Relaxed surfaces of Sc3Cu4Ga4 (Immm)

Miller indices refer to the conventional cell with roughly a = 4.1 Å, b = 6.7 Å, c = 13.3 Å. A slab's termination, or an adsorbate's site, needn't be the most stable one. Unless it was free, the lattice is the bulk crystal's, which may come from another functional.

A (121) slab (16 Cu, 16 Ga and 12 Sc atoms), relaxed in RPBE:
44
Lattice="7.8 0 0 -2.6994 9.3564 0 0 0 24.1105" pbc="T T F"
Cu 1.88 8.335 7.737
Ga 5.296 1.271 7.801
Ga 1.609 2.581 7.839
Cu -0.746 2.935 8.189
Sc 0.967 5.318 8.196
Cu 5.913 6.162 8.231
Ga 3.56 6.701 8.242
Sc 0.082 0.026 8.432
Sc 4.028 3.832 8.665
Ga -0.238 7.812 8.841
Cu 3.07 0.946 8.866
Ga 6.475 4.509 10.03
Cu 5.788 2.074 10.194
Ga 2.66 5.547 10.493
Sc 2.173 8.438 10.506
Sc 1.067 3.022 10.81
Cu 0.319 6.163 10.868
Sc 5.16 6.97 10.94
Cu -0.704 9.165 10.922
Ga 7.419 0.517 11.117
Ga 3.625 1.647 11.266
Cu 4.422 4.096 11.508
Cu -1.154 5.02 12.602
Ga -0.356 7.47 12.845
Ga 3.649 8.6 12.993
Sc 5.908 2.146 13.17
Cu 2.949 2.954 13.242
Cu 1.273 9.308 13.188
Sc 2.201 6.095 13.301
Sc 1.096 0.678 13.605
Ga 0.609 3.57 13.618
Cu 5.28 7.043 13.917
Ga 4.593 4.607 14.081
Cu 0.198 8.171 15.244
Ga 3.506 1.305 15.27
Sc -0.759 5.285 15.445
Sc 3.186 9.09 15.678
Ga -0.292 2.416 15.868
Cu 5.156 2.955 15.879
Sc 2.301 3.798 15.915
Cu 4.014 6.182 15.922
Ga 1.659 6.535 16.272
Ga -2.028 7.846 16.31
Cu 1.389 0.782 16.374

A (121) slab with H added as an adsorbate (16 Cu, 16 Ga, 1 H and 12 Sc atoms), relaxed in RPBE with the first 22 atoms held:
45
Lattice="7.8 0 0 -2.6994 9.3564 0 0 0 24.1105" pbc="T T F"
Cu 1.88 8.335 6.487
Ga 5.296 1.271 6.551
Ga 1.609 2.581 6.589
Cu -0.746 2.935 6.939
Sc 0.967 5.318 6.946
Cu 5.913 6.162 6.981
Ga 3.56 6.701 6.992
Sc 0.082 0.026 7.182
Sc 4.028 3.832 7.415
Cu 3.07 0.946 7.616
Ga -0.238 7.812 7.591
Ga 6.475 4.509 8.78
Cu 5.788 2.074 8.944
Ga 2.66 5.547 9.243
Sc 2.173 8.438 9.256
Sc 1.067 3.022 9.56
Cu 0.319 6.163 9.618
Sc 5.16 6.97 9.69
Cu -0.704 9.165 9.672
Ga 7.419 0.517 9.867
Ga 3.625 1.647 10.016
Cu 4.422 4.096 10.258
Cu -1.146 5.024 11.353
Ga -0.356 7.48 11.585
Ga 3.647 8.591 11.75
Sc 5.913 2.142 11.915
Cu 2.961 2.937 12.011
Sc 2.199 6.073 12.028
Cu 1.279 9.318 11.966
Sc 1.095 0.677 12.358
Ga 0.617 3.59 12.368
Cu 5.291 7.043 12.679
Ga 4.605 4.607 12.822
Cu 0.152 8.158 13.989
Ga 3.475 1.297 14.063
Sc -0.743 5.277 14.227
Sc 3.194 9.137 14.429
Ga -0.331 2.377 14.545
Cu 5.122 2.959 14.624
Sc 2.256 3.822 14.661
Cu 4.029 6.118 14.676
Ga 1.71 6.619 15.003
Cu 1.343 0.755 15.127
Ga -2.059 7.812 15.074
H 0.863 5.124 15.611

A (121) slab with H added as an adsorbate (16 Cu, 16 Ga, 1 H and 12 Sc atoms), relaxed in RPBE with the first 22 atoms held:
45
Lattice="7.8 0 0 -2.6994 9.3564 0 0 0 24.1105" pbc="T T F"
Cu 1.88 8.335 6.487
Ga 5.296 1.271 6.551
Ga 1.609 2.581 6.589
Cu -0.746 2.935 6.939
Sc 0.967 5.318 6.946
Cu 5.913 6.162 6.981
Ga 3.56 6.701 6.992
Sc 0.082 0.026 7.182
Sc 4.028 3.832 7.415
Cu 3.07 0.946 7.616
Ga -0.238 7.812 7.591
Ga 6.475 4.509 8.78
Cu 5.788 2.074 8.944
Ga 2.66 5.547 9.243
Sc 2.173 8.438 9.256
Sc 1.067 3.022 9.56
Cu 0.319 6.163 9.618
Sc 5.16 6.97 9.69
Cu -0.704 9.165 9.672
Ga 7.419 0.517 9.867
Ga 3.625 1.647 10.016
Cu 4.422 4.096 10.258
Cu -1.115 5.007 11.326
Ga -0.394 7.46 11.637
Ga 3.641 8.592 11.736
Cu 1.259 9.317 11.948
Sc 5.904 2.138 11.952
Cu 2.978 2.924 12.036
Sc 2.203 6.077 12.048
Sc 1.089 0.681 12.369
Ga 0.624 3.549 12.358
Ga 4.637 4.615 12.74
Cu 5.206 7.024 12.753
Cu 0.232 8.178 14.027
Ga 3.545 1.305 14.075
Sc -0.701 5.301 14.163
Sc 3.25 9.058 14.428
Ga -0.39 2.419 14.572
Sc 2.269 3.759 14.705
Cu 5.069 3.141 14.761
Cu 4.151 5.918 14.861
Ga 1.752 6.543 14.976
Cu 1.325 0.766 15.081
Ga -1.993 7.781 15.114
H 4.128 4.301 15.647

A (121) slab with H added as an adsorbate (16 Cu, 16 Ga, 1 H and 12 Sc atoms), relaxed in RPBE with the first 22 atoms held:
45
Lattice="7.8 0 0 -2.6994 9.3564 0 0 0 24.1105" pbc="T T F"
Cu 1.88 8.335 6.487
Ga 5.296 1.271 6.551
Ga 1.609 2.581 6.589
Cu -0.746 2.935 6.939
Sc 0.967 5.318 6.946
Cu 5.913 6.162 6.981
Ga 3.56 6.701 6.992
Sc 0.082 0.026 7.182
Sc 4.028 3.832 7.415
Cu 3.07 0.946 7.616
Ga -0.238 7.812 7.591
Ga 6.475 4.509 8.78
Cu 5.788 2.074 8.944
Ga 2.66 5.547 9.243
Sc 2.173 8.438 9.256
Sc 1.067 3.022 9.56
Cu 0.319 6.163 9.618
Sc 5.16 6.97 9.69
Cu -0.704 9.165 9.672
Ga 7.419 0.517 9.867
Ga 3.625 1.647 10.016
Cu 4.422 4.096 10.258
Cu -1.148 5.02 11.341
Ga -0.366 7.474 11.591
Ga 3.648 8.62 11.756
Sc 5.917 2.174 11.925
Cu 2.98 2.911 12.024
Cu 1.264 9.315 11.957
Sc 2.193 6.104 12.066
Ga 0.628 3.572 12.326
Sc 1.097 0.678 12.373
Cu 5.276 7.047 12.684
Ga 4.594 4.621 12.81
Cu 0.168 8.14 14.009
Ga 3.458 1.254 14.082
Sc -0.741 5.229 14.201
Sc 3.166 9.047 14.438
Ga -0.361 2.325 14.545
Cu 5.084 2.933 14.569
Sc 2.241 3.777 14.646
Cu 4.004 6.118 14.683
Ga 1.658 6.518 15.006
Cu 1.322 0.698 15.112
Ga -2.05 7.76 15.092
H 0.294 3.859 15.425

A (121) slab (20 Cu, 20 Ga and 15 Sc atoms), relaxed in r2SCAN:
55
Lattice="7.639 0 0 -2.6289 9.1777 0 0 0 26.4539" pbc="T T F"
Ga 5.206 1.248 7.76
Cu 1.954 8.18 7.758
Ga 1.576 2.469 7.865
Sc 0.952 5.191 8.132
Cu -0.707 2.82 8.244
Ga 3.533 6.533 8.261
Cu 5.847 6.056 8.365
Sc -2.573 9.121 8.359
Sc 3.956 3.75 8.604
Ga -0.158 7.692 8.739
Cu 3.082 0.93 8.855
Ga 6.322 4.341 10.039
Cu 5.561 1.975 10.116
Ga 2.591 5.415 10.423
Sc 2.118 8.244 10.496
Cu 0.278 6.055 10.701
Cu -0.735 9.005 10.74
Sc 1.092 2.941 10.756
Ga 7.224 0.485 11.028
Sc 5.029 6.78 10.978
Ga 3.514 1.55 11.311
Cu 4.296 3.957 11.434
Cu -1.006 4.943 12.492
Ga -0.335 7.368 12.624
Ga 3.618 8.409 12.945
Sc 5.817 2.105 13.011
Sc 2.146 5.973 13.227
Cu 1.312 9.05 13.176
Cu 2.98 2.896 13.278
Sc 1.104 0.663 13.443
Ga 0.674 3.537 13.509
Ga 4.627 4.578 13.83
Cu 5.298 7.003 13.962
Cu -0.004 7.99 15.02
Ga 3.407 1.219 15.143
Ga -0.303 2.284 15.426
Sc -0.737 5.167 15.476
Cu 5.027 2.941 15.714
Sc 3.199 9.006 15.698
Cu 4.014 5.891 15.753
Sc 2.174 3.703 15.958
Ga 1.7 6.532 16.031
Cu 1.36 0.794 16.338
Ga -2.03 7.605 16.415
Cu 3.839 1.839 17.599
Ga 4.45 4.254 17.715
Sc 0.335 8.197 17.85
Sc -0.774 2.826 18.095
Cu -1.556 5.891 18.089
Ga 0.759 5.413 18.193
Cu 4.999 9.126 18.21
Sc 3.34 6.755 18.322
Ga 5.345 0.3 18.589
Ga 1.714 1.521 18.694
Cu 2.338 3.767 18.696

A (001) slab (8 Cu, 8 Ga and 6 Sc atoms), relaxed in r2SCAN with the first 8 atoms held:
22
Lattice="4.0488 0 0 0 6.615 0 0 0 26.4281" pbc="T T F"
Sc 0 3.308 10.762
Sc 0 0 12.397
Ga 2.024 2.048 12.397
Ga 2.024 4.567 12.397
Sc 0 3.308 14.032
Cu 2.024 1.246 14.692
Cu 2.024 5.369 14.692
Ga 0 0 15.308
Sc 2.024 0 7.655
Cu 0 2.01 8.249
Cu 0 4.605 8.249
Ga 2.024 3.308 8.447
Ga 0 0 9.527
Cu 2.024 1.286 10.091
Cu 2.024 5.329 10.091
Ga 2.024 3.308 16.049
Cu 0 2.056 16.659
Cu 0 4.559 16.659
Sc 2.024 0 17.405
Sc 2.024 3.308 18.81
Ga 0 1.269 19.012
Ga 0 5.347 19.012

A (114) slab (20 Cu, 20 Ga and 15 Sc atoms), relaxed in r2SCAN with the first 15 atoms held:
55
Lattice="7.7557 0 0 0.3494 9.5404 0 0 0 26.2687" pbc="T T F"
Ga 1.074 4.064 11.206
Cu 5.998 6.903 11.672
Cu 7.75 9.218 12.215
Ga 4.568 2.516 12.681
Ga 3.878 6.549 12.86
Sc 1.764 2.04 13.134
Sc 6.699 4.418 13.127
Cu 2.12 8.276 13.112
Sc 4.935 9.203 13.142
Cu 1.758 5.345 13.156
Ga 7.756 7.072 13.409
Ga 6.716 1.564 13.588
Cu 3.884 4.403 14.054
Cu 5.636 6.718 14.597
Ga 2.454 0.016 15.063
Ga 0.951 7.223 7.871
Ga 0.417 1.724 8.11
Cu 6.357 3.276 8.343
Cu 4.525 4.756 8.345
Ga 3.882 2.475 8.438
Sc 1.384 4.448 8.422
Sc 3.094 9.431 8.441
Cu 5.655 0.881 8.484
Sc 6.015 7.105 8.563
Ga 3.214 6.665 8.702
Cu 8.065 9.167 9.154
Cu 1.986 2.256 10.011
Ga 6.671 4.965 10.16
Ga 6.036 9.046 10.496
Cu 3.965 1.164 10.74
Sc 6.849 2.085 10.814
Sc 3.858 4.549 10.82
Sc 1.074 6.893 10.775
Cu 3.845 7.909 10.774
Ga 1.69 0.075 11.003
Ga 1.838 4.005 15.266
Sc 7.775 9.072 15.449
Sc 4.435 1.996 15.454
Cu 7.319 2.917 15.529
Cu 7.788 5.712 15.495
Sc 2.804 6.728 15.494
Ga 5.598 4.575 15.773
Ga 4.962 8.656 16.108
Cu 1.542 1.824 16.258
Cu 3.568 4.454 17.115
Ga 0.664 6.956 17.567
Sc 5.619 6.516 17.706
Ga 7.402 1.606 17.831
Cu 5.629 3.2 17.785
Sc 0.784 4.19 17.828
Sc 2.494 9.173 17.846
Cu 4.927 0.804 17.926
Cu 7.108 8.865 17.924
Ga 3.112 2.357 18.159
Ga 2.927 6.398 18.398

A (015) slab (20 Cu, 20 Ga and 15 Sc atoms), relaxed in r2SCAN with the first 15 atoms held:
55
Lattice="4.0488 0 0 2.0244 17.7991 0 0 0 26.2315" pbc="T T F"
Ga 4.049 8.689 11.427
Cu 4.049 14.939 11.443
Cu 4.049 4.779 12.342
Ga 4.049 11.029 12.358
Sc 2.024 16.609 12.82
Ga 4.049 2.356 12.856
Cu 2.024 0.97 12.968
Sc 2.024 12.932 13.116
Cu 4.049 7.095 13.264
Ga 2.024 5.709 13.375
Sc 2.024 9.254 13.412
Cu 2.024 3.286 13.889
Ga 4.049 14.835 13.873
Cu 4.049 10.925 14.788
Ga 4.049 17.175 14.804
Ga 2.024 16.293 7.36
Cu 2.024 10.345 7.763
Sc 2.024 4.714 8.117
Ga 2.024 7.934 8.15
Ga 4.049 11.597 8.288
Sc 2.024 0.553 8.388
Cu 2.024 12.845 8.412
Sc 4.049 14.798 8.515
Ga 4.049 2.57 8.674
Cu 4.049 6.751 8.677
Cu 4.049 9.173 8.787
Cu 2.024 16.523 9.818
Ga 4.049 4.773 9.966
Sc 2.024 10.611 10.363
Ga 2.024 14.133 10.437
Cu 4.049 12.681 10.579
Cu 4.049 1.019 10.717
Sc 2.024 6.685 10.801
Sc 2.024 3.021 10.923
Ga 4.049 17.362 10.956
Sc 4.049 5.044 15.308
Ga 4.049 8.502 15.275
Sc 4.049 1.379 15.431
Cu 2.024 7.045 15.514
Cu 4.049 13.182 15.652
Ga 2.024 11.731 15.795
Sc 2.024 15.252 15.868
Ga 2.024 3.291 16.265
Cu 2.024 9.341 16.413
Cu 4.049 16.691 17.444
Cu 2.024 1.314 17.554
Ga 2.024 5.494 17.558
Sc 4.049 11.065 17.716
Sc 4.049 7.512 17.843
Cu 2.024 13.018 17.819
Ga 4.049 14.267 17.944
Ga 4.049 0.13 18.082
Sc 4.049 3.351 18.115
Cu 2.024 15.519 18.468
Ga 2.024 9.57 18.872
